Relaxed surfaces of MnSiB (P21/m)

Miller indices refer to the conventional cell with roughly a = 4.1 Å, b = 2.9 Å, c = 5.2 Å, beta = 101.0°. A slab's termination, or an adsorbate's site, needn't be the most stable one. Unless it was free, the lattice is the bulk crystal's, which may come from another functional.

A (011) slab (10 B, 10 Mn and 10 Si atoms), relaxed in r2SCAN:
30
Lattice="4.028 0 0 -0.9723 5.8597 0 0 0 25.2986" pbc="T T F"
Si 0.526 5.565 7.04
B 2.589 2.594 7.366
Mn 0.539 3.192 7.536
Mn 3.557 0.889 7.876
Si 2.552 4.483 8.003
B 1.551 1.461 8.128
Si 0.525 4.208 9.627
B 2.505 1.226 9.671
Mn 0.515 1.845 9.997
Mn 2.54 5.374 10.316
Si 2.541 3.064 10.632
B 1.511 0.14 10.674
Si 0.518 2.798 12.144
B 1.542 5.703 12.134
Mn 0.51 0.473 12.487
Mn 2.546 3.989 12.811
Si 2.538 1.664 13.155
B 0.541 4.619 13.164
B 1.544 4.322 14.625
Si 0.514 1.398 14.667
Mn -0.457 4.948 14.982
Mn 2.541 2.618 15.302
B 0.551 3.236 15.627
Si 2.531 0.254 15.672
B 1.505 3.001 17.171
Si -0.468 5.839 17.296
Mn -0.501 3.574 17.422
Mn 2.516 1.27 17.762
B 0.466 1.869 17.932
Si 1.557 4.758 18.258

A (101) slab (8 B, 8 Mn and 8 Si atoms), relaxed in r2SCAN:
24
Lattice="2.8614 0 0 0 7.1521 0 0 0 24.7109" pbc="T T F"
Si 0.715 1.781 7.099
Mn 0.715 4.067 7.623
B 2.146 5.481 7.772
Mn 2.146 0.34 8.419
B 0.715 5.995 8.501
Si 2.146 2.689 8.91
Si 0.715 4.503 10.011
B 2.146 1.219 10.404
Mn 0.715 6.846 10.524
Mn 2.146 3.142 11.3
B 0.715 1.602 11.431
Si 2.146 5.506 11.806
Si 0.715 0.126 12.905
B 2.146 4.03 13.279
Mn 0.715 2.491 13.41
Mn 2.146 5.938 14.187
B 0.715 4.414 14.306
Si 2.146 1.13 14.699
Si 0.715 2.943 15.801
B 2.146 6.79 16.209
Mn 0.715 5.293 16.292
B 0.715 0.151 16.939
Mn 2.146 1.566 17.087
Si 2.146 3.851 17.612

A (001) slab (6 B, 6 Mn and 6 Si atoms), relaxed in r2SCAN:
18
Lattice="2.8614 0 0 0 4.028 0 0 0 30.1238" pbc="T T F"
Si 0.715 1.445 8.206
Mn 2.146 3.496 8.922
B 2.146 1.528 9.874
B 0.715 2.506 10.229
Mn 0.715 0.489 10.925
Si 0.715 2.521 12.309
Si 2.146 0.513 12.784
Mn 2.146 2.533 14.135
B 2.146 0.528 14.862
B 0.715 1.527 15.297
Mn 0.715 3.55 16.024
Si 0.715 1.543 17.375
Si 2.146 3.563 17.85
Mn 2.146 1.566 19.234
B 2.146 3.577 19.93
B 0.715 0.528 20.285
Mn 0.715 2.587 21.237
Si 2.146 0.61 21.953

A (100) slab (6 B, 6 Mn and 6 Si atoms), relaxed in r2SCAN:
18
Lattice="2.8614 0 0 0 5.2052 0 0 0 24.7969" pbc="T T F"
Mn 0.715 3.625 7.116
Si 2.146 1.688 7.352
B 2.146 4.953 7.934
B 0.715 4.711 8.963
Si 0.715 2.65 9.371
Mn 2.146 0.834 9.746
Mn 0.715 4.371 11.105
Si 2.146 2.546 11.449
B 2.146 0.505 11.869
B 0.715 0.248 12.928
Si 0.715 3.412 13.348
Mn 2.146 1.586 13.692
Mn 0.715 5.123 15.051
Si 2.146 3.307 15.426
B 2.146 1.247 15.834
B 0.715 1.005 16.863
Si 0.715 4.27 17.445
Mn 2.146 2.333 17.681
